Relaxed surfaces of CuNbMo2Se6 (Pm)

Miller indices refer to the conventional cell with roughly a = 5.9 Å, b = 10.2 Å, c = 13.4 Å, beta = 99.0°. A slab's termination, or an adsorbate's site, needn't be the most stable one. Unless it was free, the lattice is the bulk crystal's, which may come from another functional.

A (001) slab (4 Cu, 8 Mo, 4 Nb and 24 Se atoms), relaxed in r2SCAN+rVV10 with the first 9 atoms held:
40
Lattice="5.8652 0 0 0 10.181 0 0 0 26.3685" pbc="T T F"
Cu 5.85 0 11.93
Cu 3.014 5.091 11.894
Cu 0.722 5.091 12.976
Se 5.653 3.259 14.144
Se 5.653 6.922 14.144
Se 5.738 0 14.25
Se 2.763 1.695 14.193
Se 2.882 5.091 14.202
Se 2.763 8.486 14.193
Se 3.879 0 7.426
Se 0.977 1.699 7.413
Se 3.914 3.364 7.406
Se 0.957 5.091 7.434
Se 3.914 6.817 7.406
Se 0.977 8.482 7.413
Mo 5.849 3.364 9.05
Mo 5.849 6.817 9.05
Nb 5.856 0 9.101
Mo 2.915 1.696 9.058
Nb 2.966 5.091 9.079
Mo 2.915 8.485 9.058
Se 3.774 0 10.74
Se 1.025 1.793 10.743
Se 3.968 3.272 10.729
Se 0.867 5.091 10.663
Se 3.968 6.909 10.729
Se 1.025 8.388 10.743
Mo 3.773 3.364 15.833
Nb 0.782 5.091 15.791
Mo 3.773 6.817 15.833
Nb 3.721 0 15.862
Mo 0.841 1.723 15.857
Mo 0.841 8.458 15.857
Se 2.795 5.091 17.427
Se 5.842 0 17.519
Se 2.726 1.831 17.548
Se 5.69 3.397 17.48
Se 5.69 6.784 17.48
Se 2.726 8.35 17.548
Cu 3.754 0 18.543

A (131) slab (16 Cu, 32 Mo, 16 Nb and 96 Se atoms), relaxed in r2SCAN+rVV10 with the first 59 atoms held:
160
Lattice="15.4685 0 0 6.4084 18.198 0 0 0 25.6525" pbc="T T F"
Se 10.136 4.983 10.747
Se 11.745 1.825 10.773
Se 3.767 1.867 10.8
Se 14.711 10.958 10.835
Mo 13.797 8.623 11.146
Mo 9.278 17.712 11.126
Mo 1.348 2.548 11.159
Nb 15.339 5.606 11.167
Mo 12.298 11.625 11.158
Nb 10.801 14.723 11.179
Cu 15.29 14.799 11.23
Cu 17.793 6.814 11.982
Cu 13.183 15.966 12.018
Mo 9.759 0.948 12.077
Mo 8.257 3.967 12.138
Nb 6.813 6.988 12.1
Mo 5.237 10.061 12.096
Mo 19.188 13.043 12.132
Nb 17.671 16.039 12.067
Se 7.344 1.628 12.413
Se 11.912 7.638 12.538
Se 10.363 10.729 12.531
Se 14.907 1.604 12.552
Se 5.854 4.638 12.558
Se 13.383 4.62 12.595
Se 4.371 7.724 12.597
Se 18.303 10.702 12.561
Se 16.772 13.609 12.637
Se 8.867 13.729 12.563
Se 7.393 16.761 12.554
Se 15.229 16.857 12.619
Cu 9.437 8.345 13.016
Se 2.263 3.133 13.441
Se 5.705 12.161 13.433
Se 10.217 18.076 13.442
Se 10.176 3 13.505
Se 14.791 8.995 13.455
Se 13.196 12.203 13.462
Se 19.605 15.135 13.502
Se 18.041 18.165 13.503
Se 8.725 5.992 13.586
Se 16.216 6.035 13.613
Se 7.116 9.151 13.559
Se 11.691 15.125 13.648
Mo 15.318 3.682 13.939
Nb 1.373 0.693 13.992
Cu 5.861 0.769 14.043
Mo 13.797 6.715 13.972
Nb 12.319 9.773 13.979
Mo 10.776 12.79 13.959
Mo 9.278 15.792 13.971
Cu 3.754 1.936 14.831
Cu 14.773 10.981 14.795
Nb 8.243 2.008 14.88
Mo 6.739 5.116 14.89
Nb 19.261 11.156 14.913
Mo 17.686 14.229 14.909
Mo 16.168 17.21 14.945
Mo 5.237 8.134 14.951
Se 16.339 6.191 6.518
Se 11.794 15.184 6.469
Se 5.98 12.128 7.08
Se 2.828 3.45 7.314
Se 10.657 3.533 7.281
Se 8.517 6.565 7.27
Se 6.898 9.764 7.344
Se 12.614 0.069 7.39
Se 4.92 0.323 7.418
Se 16.001 9.503 7.549
Se 14.215 12.796 7.512
Se 20.449 15.33 7.526
Cu 12.023 2.044 8.387
Nb 2.957 1.381 8.496
Nb 13.959 10.566 8.547
Mo 12.006 13.947 8.547
Mo 16.512 4.875 8.573
Mo 15.449 7.071 8.596
Mo 10.949 16.128 8.566
Cu 17.791 10.468 8.724
Cu 20.78 17.387 8.803
Cu 5.504 2.054 9.013
Cu 16.046 12.234 9.032
Nb 5.303 11.585 9.343
Nb 9.694 2.986 9.395
Mo 8.134 5.941 9.4
Mo 6.636 8.892 9.508
Mo 19.258 15.119 9.502
Se 16.81 15.614 9.49
Mo 17.94 17.837 9.5
Se 0.921 0.418 9.628
Se 9.063 0.45 9.625
Se 11.921 9.57 9.631
Se 7.24 3.52 9.654
Se 14.844 3.486 9.67
Se 5.752 6.541 9.742
Se 13.352 6.5 9.683
Se 10.334 12.591 9.686
Se 18.324 12.683 9.654
Se 8.839 15.597 9.659
Se 4.154 9.366 9.818
Se 2.425 4.881 10.589
Se 8.75 8.044 10.594
Se 13.274 13.942 10.628
Se 11.785 17.198 10.596
Se 16.298 8.069 10.658
Se 5.661 13.873 10.657
Se 7.247 10.99 10.771
Se 19.82 17.063 10.954
Se 4.218 5.766 15.091
Se 8.754 11.753 15.149
Se 11.803 5.693 15.205
Se 21.123 17.821 15.183
Se 18.226 8.795 15.345
Se 15.198 14.807 15.291
Se 5.78 2.806 15.412
Se 16.789 11.853 15.431
Se 7.375 14.84 15.359
Se 13.668 17.719 15.413
Se 13.484 2.774 15.509
Se 10.33 8.749 15.489
Se 14.889 7.288 16.258
Se 11.804 13.284 16.286
Se 10.193 1.121 16.396
Se 8.714 4.143 16.378
Se 16.136 4.072 16.424
Se 5.742 10.23 16.427
Se 19.674 13.322 16.434
Se 18.058 16.293 16.445
Se 6.989 7.095 16.525
Mo 12.44 7.705 16.528
Se 13.14 10.187 16.479
Mo 10.709 11.066 16.52
Se 10.024 16.122 16.511
Mo 7.608 17.204 16.541
Mo 15.489 1.476 16.578
Se 2.499 1.17 16.679
Nb 13.658 5.131 16.812
Nb 9.32 13.557 16.797
Cu 2.169 5.865 16.901
Cu 3.097 3.611 17.128
Cu 12.248 16.645 17.11
Nb 4.896 6.009 17.432
Cu 6.107 14.478 17.35
Mo 8.079 0.587 17.49
Mo 7.052 2.774 17.506
Mo 3.62 9.67 17.457
Mo 18.034 11.874 17.533
Nb 16.009 15.339 17.522
Se 3.094 7.283 18.541
Se 4.888 3.837 18.641
Se 12.282 6.616 18.596
Se 9.744 11.565 18.592
Se 6.827 16.404 18.638
Se 14.044 16.419 18.637
Se 14.454 1.652 18.69
Se 16.253 13.316 18.766
Se 13.408 3.816 18.946
Se 7.884 13.992 18.874
Se 18.192 10.54 19.55
Se 7.316 1.559 19.596

A (001) slab (4 Cu, 8 Mo, 4 Nb and 24 Se atoms), relaxed in r2SCAN+rVV10 with the first 9 atoms held:
40
Lattice="5.8652 0 0 0 10.181 0 0 0 26.5895" pbc="T T F"
Se 0.858 5.091 12.334
Se 3.787 0 12.384
Se 1.026 1.788 12.387
Se 3.966 3.269 12.398
Se 3.966 6.912 12.398
Se 1.026 8.393 12.387
Cu 5.85 0 13.602
Cu 3.014 5.091 13.566
Cu 0.722 5.091 14.647
Cu 0.005 0 8.018
Se 3.796 0 9.045
Se 1.019 1.803 9.046
Se 1.019 8.378 9.046
Se 3.915 3.388 9.059
Se 0.945 5.091 9.095
Se 3.915 6.793 9.059
Mo 2.937 1.713 10.701
Mo 5.828 3.383 10.704
Nb 2.952 5.091 10.745
Mo 5.828 6.798 10.704
Mo 2.937 8.468 10.701
Nb 5.863 0 10.754
Se 2.757 1.707 15.817
Se 5.644 3.264 15.806
Se 5.644 6.917 15.806
Se 2.757 8.474 15.817
Se 5.752 0 15.898
Se 2.869 5.091 15.869
Nb 3.716 0 17.492
Mo 0.859 1.718 17.486
Mo 3.747 3.347 17.477
Nb 0.762 5.091 17.455
Mo 3.747 6.834 17.477
Mo 0.859 8.463 17.486
Se 5.751 0 19.113
Se 5.684 3.373 19.127
Se 2.778 5.091 19.082
Se 5.684 6.808 19.127
Se 2.759 1.726 19.162
Se 2.759 8.455 19.162

A (130) slab (16 Cu, 32 Mo, 16 Nb and 96 Se atoms), relaxed in r2SCAN+rVV10 with the first 60 atoms held:
160
Lattice="13.4255 0 0 -2.752 20.1415 0 0 0 26.6517" pbc="T T F"
Se 0.153 3.376 11.623
Se -0.325 6.799 11.618
Se -0.774 10.122 11.65
Se -1.202 13.466 11.634
Se -1.692 16.842 11.638
Se 0.593 0.047 11.684
Se 3.437 3.755 11.846
Se 2.011 13.822 11.843
Se 1.588 17.401 11.829
Se 2.954 7.305 11.853
Se 3.871 0.499 12.01
Se 2.505 10.561 12.044
Cu 4.317 14.019 11.959
Nb 8.557 4.396 12.221
Mo 8.049 7.812 12.226
Nb 7.085 14.446 12.209
Mo 6.658 17.871 12.21
Mo 8.967 1.073 12.27
Mo 7.575 11.124 12.268
Cu 11.604 4.858 12.492
Mo 0.997 8.656 12.741
Mo -0.375 18.714 12.72
Mo 1.915 1.935 12.755
Nb 1.495 5.305 12.753
Mo 0.542 11.981 12.754
Nb 0.121 15.396 12.765
Se 4.7 19.304 12.932
Cu 4.317 5.678 12.972
Cu 2.89 15.826 13.018
Se 7.035 2.496 13.072
Se 6.625 5.896 13.099
Se 6.118 9.208 13.075
Se 5.19 16.025 13.134
Se 9.415 9.685 13.246
Se 5.617 12.454 13.165
Se 8.898 13.007 13.33
Se 8.389 16.379 13.341
Se 7.98 19.719 13.333
Se 10.332 2.879 13.405
Se 9.816 6.386 13.386
Se -1.242 11.798 14.546
Se 0.143 1.699 14.567
Se -0.325 5.045 14.612
Se -0.764 8.374 14.552
Se -1.692 15.12 14.578
Se -2.119 18.464 14.563
Se 3.423 2.258 14.757
Se 2.519 8.754 14.774
Se 2.037 12.303 14.781
Se 1.094 18.821 14.772
Se 2.954 5.497 14.938
Cu 3.4 19.017 14.887
Se 1.588 15.559 14.972
Mo 8.492 2.728 15.138
Nb 7.64 9.395 15.149
Nb 6.167 19.444 15.137
Mo 8.049 6.071 15.198
Mo 7.132 12.811 15.154
Mo 6.658 16.122 15.196
Cu 10.686 9.856 15.42
Se 7.692 19.503 7.178
Se 8.889 4.38 7.442
Se 8.232 7.81 7.44
Se -0.96 15.237 8.493
Se 1.443 15.554 8.529
Cu 9.504 18.804 8.471
Se -1.629 18.586 8.562
Se 0.673 1.868 8.656
Se 0.16 5.138 8.73
Se -0.197 8.453 8.657
Se 2.92 8.842 8.731
Se -0.781 11.847 8.695
Se 3.85 2.266 8.835
Se 2.454 12.293 8.793
Se 9.337 14.834 8.95
Se 1.537 18.973 8.86
Se 3.343 5.545 8.984
Mo 8.473 6.028 9.352
Cu 5.116 8.972 9.404
Nb 6.967 19.484 9.437
Mo 8.913 3.08 9.465
Nb 8.039 9.166 9.468
Nb 2.413 0.36 9.831
Mo 1.895 3.691 9.832
Mo 1.449 6.963 9.829
Nb 1.055 10.361 9.835
Mo 0.461 13.581 9.827
Se 5.594 14.314 9.945
Mo 0.007 17.174 9.876
Cu 5.251 0.717 10.003
Se 7.611 0.938 10.007
Se 6.24 11.054 10.048
Mo 7.805 13.232 9.987
Mo 7.421 16.006 9.999
Se 5.375 17.593 9.983
Cu 3.846 10.948 10.076
Se 6.893 4.229 10.221
Se 10.447 4.777 10.33
Se 6.455 7.329 10.299
Se 9.418 11.292 10.334
Se 10.733 1.493 10.418
Se 9.902 7.884 10.464
Se 8.729 18.101 10.632
Nb 2.004 0.261 15.613
Mo 1.487 3.396 15.67
Mo 0.992 7.134 15.672
Nb 0.576 10.306 15.695
Mo 0.114 13.49 15.676
Mo -0.376 17.171 15.671
Se 6.482 4.151 15.771
Se 6.001 7.508 15.915
Se 5.621 10.819 15.939
Se 5.182 14.187 15.98
Se 6.948 0.85 16.089
Se 10.284 1.226 16.193
Se 8.495 14.673 16.205
Se 4.709 17.453 16.163
Se 8.028 18.009 16.22
Se 9.798 4.59 16.305
Se 8.925 11.372 16.353
Se 9.409 7.856 16.461
Cu 4.031 0.784 17.527
Nb 1.31 5.311 17.503
Se -0.28 3.229 17.595
Cu 5.268 3.386 17.629
Se 12.006 10.037 17.583
Nb 0.024 15.436 17.556
Se -2.081 16.927 17.615
Se -0.641 6.915 17.739
Se 2.775 7.52 17.737
Se 1.912 13.577 17.689
Mo 7.405 7.94 17.818
Se -1.489 13.394 17.831
Se 1.316 17.691 17.758
Se 3.026 3.439 17.853
Nb 7.881 4.202 17.924
Mo 7.095 10.756 17.897
Cu 9.628 13.457 17.945
Mo 8.598 1.001 17.972
Nb 6.69 14.239 18.029
Mo 6.371 17.648 18.023
Mo 1.482 1.402 18.08
Mo 0.786 9.025 18.079
Cu 3.038 11.454 18.078
Cu 2.722 15.793 18.079
Mo -0.831 19.126 18.066
Cu 4.13 5.625 18.202
Mo 0.338 11.651 18.158
Se 5.137 12.159 18.854
Se 10.428 20.013 18.899
Se 4.828 15.792 19.031
Se 6.586 2.224 19.066
Se 6.327 5.909 19.051
Se 9.712 2.783 19.155
Se 7.947 16.28 19.198
Se 8.131 12.629 19.463
Se 5.644 19.352 19.587
Se 3.135 0.413 19.725
Se 7.176 9.267 19.812
Se 1.756 10.474 19.833

A (122) slab (16 Cu, 32 Mo, 16 Nb and 96 Se atoms), relaxed in r2SCAN+rVV10 with the first 58 atoms held:
160
Lattice="15.5323 0 0 -5.0876 16.0628 0 0 0 27.419" pbc="T T F"
Se 0.148 4.716 11.497
Mo 11.595 10.494 11.592
Se -2.446 12.549 11.563
Cu 4.377 15.289 11.56
Nb 3.864 2.69 11.651
Se -0.226 8.452 11.725
Se 2.34 0.592 11.82
Se 9.829 12.287 11.941
Se 12.335 4.306 12.015
Nb 8.26 10.168 12.142
Mo 0.475 2.283 12.174
Se 11.957 8.061 12.247
Cu 2.646 13.549 12.19
Se 14.579 0.199 12.295
Se 6.312 11.903 12.508
Se 9.029 3.991 12.557
Mo 4.931 9.778 12.64
Mo 12.73 1.887 12.721
Se 8.648 7.67 12.809
Se 6.283 15.819 12.856
Nb 9.422 1.527 13.177
Se 5.777 3.645 13.163
Mo 1.639 9.413 13.175
Se 3.121 11.456 13.182
Se 5.339 7.354 13.289
Cu 3.825 5.224 13.425
Se 2.746 15.503 13.421
Se -0.155 11.16 13.502
Mo 6.033 1.193 13.737
Se 2.293 3.244 13.682
Nb -1.739 9.078 13.744
Cu 8.27 12.529 13.745
Se -0.547 15.21 13.746
Se 1.944 6.979 13.819
Se 14.534 3 14.106
Se 11.836 10.839 14.084
Mo 10.492 8.706 14.208
Mo 2.733 0.815 14.322
Se -1.342 6.609 14.371
Se -3.819 14.817 14.408
Se 11.251 2.547 14.671
Se 8.656 10.379 14.737
Cu -0.052 13.12 14.734
Nb 14.967 0.52 14.825
Mo 7.166 8.324 14.766
Se 10.877 6.282 14.899
Se 8.355 14.485 14.993
Se 5.399 10.117 15.115
Se 7.905 2.136 15.189
Mo 11.578 0.114 15.348
Nb 3.83 7.998 15.315
Se 7.528 5.892 15.421
Cu -1.784 11.379 15.364
Se 5.062 14.092 15.469
Se 4.6 1.822 15.731
Se 1.883 9.734 15.681
Mo 0.502 7.608 15.814
Mo 3.213 15.781 15.895
Se 13.352 3.12 6.281
Se 5.391 15.068 6.669
Se 8.294 6.612 6.941
Se -1.411 12.911 7.066
Se 4.777 5.719 7.325
Se 10.856 11.258 7.56
Nb 6.684 13.204 7.679
Se 10.05 2.96 7.937
Mo -0.521 4.141 7.924
Se 1.416 5.606 7.856
Se 7.55 10.844 7.984
Mo 4.252 13.096 8.128
Se 2.008 14.492 8.098
Cu 13.346 1.81 8.175
Mo 12.179 4.288 8.233
Se 6.75 2.815 8.483
Se 4.2 10.65 8.477
Nb 8.401 4.85 8.563
Mo 0.408 12.683 8.635
Cu 6.449 15.737 8.686
Cu 9.153 7.569 8.887
Se 3.517 2.324 9.043
Se -1.757 5.958 9.015
Se 0.86 10.318 8.97
Nb -2.818 12.298 9.016
Mo 4.879 4.413 9.143
Se 10.845 14.089 9.069
Cu 6.992 0.511 9.202
Se 0.186 2.014 9.333
Mo 9.409 11.915 9.445
Mo 1.793 4.008 9.602
Se -2.446 9.847 9.597
Se 10.487 5.703 9.767
Se 7.562 13.711 9.945
Mo 6.067 11.548 10.023
Se 9.731 9.497 10.135
Se 12.208 1.41 10.197
Nb 13.754 3.562 10.182
Mo 10.499 3.272 10.528
Se 6.835 5.472 10.483
Se 4.347 13.331 10.469
Se 8.959 1.278 10.555
Nb 2.685 11.28 10.564
Se 6.398 9.122 10.661
Cu -3.242 14.652 10.754
Se 3.46 5.297 10.968
Mo -0.591 10.893 11.02
Se 0.663 13.107 10.993
Mo 7.152 2.992 11.115
Se 5.659 0.906 11.234
Se 3.083 8.808 11.175
Se 1.839 13.621 16.049
Se 4.192 5.466 16.092
Se 0.853 5.119 16.224
Se 1.295 1.463 16.335
Mo 12.737 7.215 16.337
Se -1.336 9.274 16.362
Nb -0.108 15.44 16.363
Se -1.649 13.325 16.538
Se 10.97 8.967 16.711
Se 13.433 1.068 16.845
Se 13.116 4.761 16.873
Nb 9.386 6.896 16.904
Se 10.544 12.967 16.872
Mo -3.48 15.058 16.93
Cu 3.831 10.382 16.952
Se 9.875 4.381 17.148
Se 10.107 0.825 17.278
Se 7.445 8.653 17.3
Mo 6.152 6.504 17.439
Mo 8.707 14.705 17.484
Se 6.814 0.416 17.844
Mo 2.427 6.183 17.809
Se 7.271 12.729 17.77
Se 6.694 3.967 17.996
Se 4.159 8.103 17.968
Nb 5.366 14.426 18.008
Cu 11.277 10.825 18.063
Nb -0.383 5.716 18.336
Se 0.808 7.977 18.329
Se 3.831 12.268 18.326
Se 3.443 0.042 18.407
Cu 13.142 2.741 18.455
Mo 2.011 14.112 18.482
Cu 9.383 9.236 18.684
Mo 11.49 5.216 18.844
Se 13.081 7.282 18.875
Mo -1.039 13.79 18.857
Se 10.582 15.587 19.008
Mo 8.591 4.945 19.145
Nb 11.101 13.115 19.277
Cu 11.179 1.464 19.445
Se -2.334 11.766 19.446
Se 9.874 7.031 19.546
Se 7.221 15.455 19.543
Se 1.721 4.748 19.567
Se 6.647 6.498 19.831
Se 9.671 11.242 19.951
Se 3.829 15.007 19.965
Se 13.623 4.32 20.068
Se 10.197 3.45 20.297
Se 0.684 13.789 20.497

A (13-1) slab (16 Cu, 32 Mo, 16 Nb and 96 Se atoms), relaxed in r2SCAN+rVV10 with the first 79 atoms held:
160
Lattice="13.7845 0 0 4.8063 19.7523 0 0 0 29.1878" pbc="T T F"
Nb 11.514 0.492 12.127
Mo 12.369 3.837 12.12
Nb 14.015 10.353 12.118
Mo 14.794 13.717 12.132
Mo 13.191 7.107 12.176
Mo 15.573 16.971 12.177
Cu 8.794 1.104 12.496
Se 16.929 14.918 12.776
Se 6.606 1.758 12.889
Se 13.639 1.765 12.893
Se 14.477 5.023 12.875
Se 7.516 5.244 12.86
Se 15.326 8.239 12.934
Se 9.056 11.619 12.88
Se 16.125 11.692 12.924
Se 9.907 15.099 12.886
Se 17.682 18.193 12.871
Se 8.305 8.421 13.042
Se 10.721 18.283 13.073
Se 11.265 5.839 13.206
Se 12.125 9.087 13.334
Se 12.992 12.4 13.349
Se 13.727 15.669 13.338
Se 3.517 2.593 13.391
Se 10.563 2.598 13.394
Se 4.298 5.915 13.401
Se 5.096 9.198 13.448
Se 5.892 12.46 13.385
Se 6.699 15.821 13.382
Se 14.469 18.869 13.437
Se 7.502 19.076 13.412
Cu 10.791 13.035 13.731
Cu 8.38 3.247 13.784
Mo 4.799 0.524 14.149
Mo 6.401 7.128 14.116
Nb 8.049 13.715 14.14
Mo 8.81 17.017 14.137
Nb 5.657 3.857 14.151
Mo 7.208 10.424 14.15
Cu 4.822 14.507 14.616
Nb 13.116 5.327 15.036
Mo 13.971 8.672 15.028
Nb 15.617 15.188 15.026
Mo 16.396 18.552 15.04
Mo 12.369 2.053 15.085
Mo 14.794 11.942 15.084
Cu 10.396 5.939 15.404
Se 13.724 0 15.684
Se 6.703 0.182 15.794
Se 14.477 3.276 15.78
Se 8.208 6.593 15.797
Se 15.241 6.6 15.801
Se 16.08 9.858 15.783
Se 9.119 10.079 15.768
Se 16.929 13.074 15.842
Se 10.658 16.454 15.788
Se 17.728 16.527 15.832
Se 7.516 3.366 15.982
Se 9.907 13.256 15.951
Se 12.867 10.674 16.114
Se 10.523 0.751 16.246
Se 13.727 13.922 16.242
Se 3.494 0.904 16.29
Se 11.265 3.951 16.345
Se 4.298 4.159 16.321
Se 5.119 7.428 16.299
Se 12.166 7.432 16.302
Se 5.9 10.75 16.309
Se 14.594 17.235 16.257
Se 7.494 17.295 16.293
Se 6.699 14.032 16.356
Cu 12.393 17.87 16.64
Cu 9.982 8.082 16.692
Mo 5.606 2.099 17.045
Mo 8.003 11.963 17.024
Nb 9.651 18.55 17.048
Mo 6.401 5.359 17.057
Nb 7.259 8.692 17.059
Mo 8.81 15.259 17.059
Se 13.392 15.667 7.342
Se 12.442 0.336 8.084
Se 11.889 10.952 8.706
Cu 11.967 16.069 9.278
Nb 14.576 15.417 9.377
Se 7.784 13.771 9.616
Mo 15.84 19.003 9.745
Mo 11.67 1.942 9.751
Se 14.467 6.982 9.768
Mo 13.215 9.26 9.823
Se 15.526 10.095 9.813
Se 15.951 13.335 9.831
Se 9.784 16.734 9.752
Se 5.84 0.408 9.931
Nb 12.544 5.305 9.896
Se 7.346 6.797 9.931
Se 8.226 10.233 9.912
Mo 13.835 11.893 9.863
Se 16.857 16.712 9.89
Se 13.879 3.128 9.968
Se 10.374 4.105 10.136
Se 3.889 4.288 10.141
Se 9.456 1.027 10.307
Cu 1.644 4.911 10.44
Se 11.314 7.641 10.384
Se 4.278 7.662 10.436
Se 5.148 11.041 10.448
Se 2.721 1.076 10.486
Se 6.765 17.406 10.485
Se 13.78 17.582 10.474
Se 12.733 14.063 10.593
Cu 9.099 8.18 10.795
Cu 11.538 18.135 10.803
Nb 6.451 8.883 11.215
Nb 8.88 18.742 11.238
Mo 4.698 2.259 11.289
Mo 5.564 5.658 11.337
Mo 7.194 12.151 11.304
Mo 8.014 15.496 11.304
Cu 3.346 9.667 11.707
Cu 6.414 19.375 17.533
Nb 12.415 0.32 17.943
Mo 13.22 3.648 17.945
Mo 15.557 13.395 17.88
Mo 13.989 6.853 17.984
Nb 14.702 10.162 17.959
Mo 16.416 16.885 17.958
Cu 12.035 10.807 18.378
Se 7.628 1.466 18.607
Se 10.873 14.896 18.615
Se 1.488 4.805 18.684
Se 8.37 5.069 18.69
Se 9.79 11.347 18.738
Se 3.022 11.488 18.715
Se 0.713 1.584 18.801
Se 2.221 8.06 18.763
Se 4.726 17.95 18.779
Se 9.381 8.141 18.911
Se 12.164 5.626 19.135
Se 15.29 18.724 19.084
Mo 5.694 0.008 19.332
Se 5.144 5.73 19.313
Se 12.968 8.838 19.337
Se 6.722 12.223 19.306
Mo 9.843 17.098 19.33
Se 8.182 18.92 19.339
Se 4.462 2.27 19.365
Se 11.485 2.333 19.363
Mo 7.141 7.252 19.436
Mo 7.741 9.902 19.441
Se 13.776 12.227 19.401
Se 7.69 15.675 19.366
Se 15.918 15.137 19.537
Cu 9.276 2.949 19.81
Nb 6.628 3.569 19.794
Nb 8.994 13.537 19.808
Cu 11.598 12.878 19.902
Se 11.75 18.037 20.539
Se 6.334 8.828 21.111
Se 7.833 3.252 21.797
Se 10.175 13.277 21.841

A (12-2) slab (12 Cu, 24 Mo, 12 Nb and 72 Se atoms), relaxed in r2SCAN+rVV10 with the first 44 atoms held:
120
Lattice="15.5323 0 0 -7.2731 14.6861 0 0 0 24.9144" pbc="T T F"
Se 5.59 8.484 10.547
Se 1.51 0.968 10.582
Se 7.118 4.719 10.871
Mo 9.334 10.489 10.933
Se -4.38 12.275 10.861
Nb 0.001 3.044 11.044
Se 2.297 8.618 10.963
Se 13.647 1.238 11.173
Se 7.861 12.519 11.285
Se 3.577 5.061 11.441
Mo 12.204 3.279 11.632
Cu 5.49 6.438 11.618
Se -0.976 8.993 11.636
Mo 6.057 10.763 11.551
Se 10.361 1.53 11.77
Se 4.577 12.779 11.961
Nb 2.749 10.975 12.092
Mo 8.912 3.557 12.216
Se 0.397 5.394 12.167
Se -4.334 9.332 12.217
Se 7.047 1.821 12.318
Cu -0.005 0.014 12.492
Se 12.672 5.589 12.583
Se 1.232 13.021 12.577
Mo -0.641 11.292 12.662
Nb 5.534 3.881 12.792
Se 7.905 9.545 12.796
Se 3.698 2.076 12.918
Se -2.074 13.331 13.121
Se 9.156 5.885 13.199
Mo 2.232 4.095 13.347
Cu 11.114 7.269 13.281
Cu 2.791 8.421 13.267
Mo -3.941 11.607 13.282
Se 0.389 2.364 13.539
Se 4.698 9.807 13.461
Se -5.326 13.681 13.725
Nb 8.294 11.893 13.79
Se 5.965 6.243 13.925
Mo -1.093 4.386 13.957
Se 1.16 10.137 14.018
Se 12.613 2.621 14.053
Se 2.689 6.371 14.342
Se 6.723 13.927 14.332
Se -4.727 14.491 6.717
Se 8.414 8.084 6.857
Se 14.853 1.204 7.208
Se 11.501 2.989 7.316
Se 3.623 8.593 7.291
Se -0.295 10.27 7.409
Se 11.69 7.049 7.639
Nb 4.039 1.409 7.949
Se 8.161 3.664 7.936
Cu 8.285 5.989 7.874
Se -3.399 10.855 7.876
Cu 10.589 4.984 8.111
Mo 1.623 1.616 8.309
Mo -2.189 8.758 8.302
Mo 10.402 9.084 8.341
Se 8.975 11.193 8.469
Se 4.85 3.72 8.589
Se -0.111 7.53 8.726
Se 11.504 0.161 8.827
Mo 13.243 1.806 8.807
Nb 7.405 9.271 8.83
Se 1.585 3.981 9.002
Se 5.707 11.294 9.044
Cu -4.53 13.862 9.048
Se 8.077 0.655 9.087
Nb 10.023 2.333 9.303
Mo 3.8 9.663 9.258
Se -1.961 4.152 9.637
Se 2.305 11.647 9.561
Mo 0.408 9.919 9.764
Mo 6.696 2.483 9.897
Cu -0.05 5.559 9.862
Se 4.824 0.646 10.155
Se 9.137 8.055 10.22
Se -0.949 12.009 10.243
Nb -2.824 10.251 10.366
Mo 3.339 2.756 10.502
Se 10.413 4.62 10.474
Se -2.161 10.22 14.387
Mo 4.927 12.101 14.392
Nb 11.112 4.682 14.498
Se 9.196 2.939 14.667
Se -0.819 6.869 14.78
Se 3.431 14.206 14.751
Mo 1.57 12.36 15
Mo 7.851 5.029 15.138
Se 10.138 10.685 15.168
Se 5.977 3.275 15.366
Mo 4.504 5.295 15.644
Nb -1.751 12.488 15.585
Se 8.69 7.618 15.682
Cu 12.783 0.985 15.845
Se 6.76 10.85 15.78
Se 2.616 3.603 15.899
Se 0.201 14.161 15.856
Nb 0.995 5.68 16.128
Mo -4.981 12.977 16.064
Se -3.215 14.624 16.115
Mo -2.476 5.721 16.296
Cu 6.574 8.478 16.32
Se 3.426 11.111 16.299
Se -0.771 3.853 16.476
Mo 6.625 13.199 16.588
Mo 10.371 6.196 16.674
Cu 0.201 8.73 16.72
Cu -2.148 9.814 16.751
Se 0.093 11.1 16.934
Nb 4.217 13.422 16.949
Se 11.462 3.954 16.966
Se 5.061 6.937 17.217
Se -3.324 7.789 17.308
Se 8.416 4.877 17.528
Se -3.254 11.746 17.528
Se -6.592 13.569 17.667
Se 1.064 7.043 18.076
Se 13 0.345 18.167
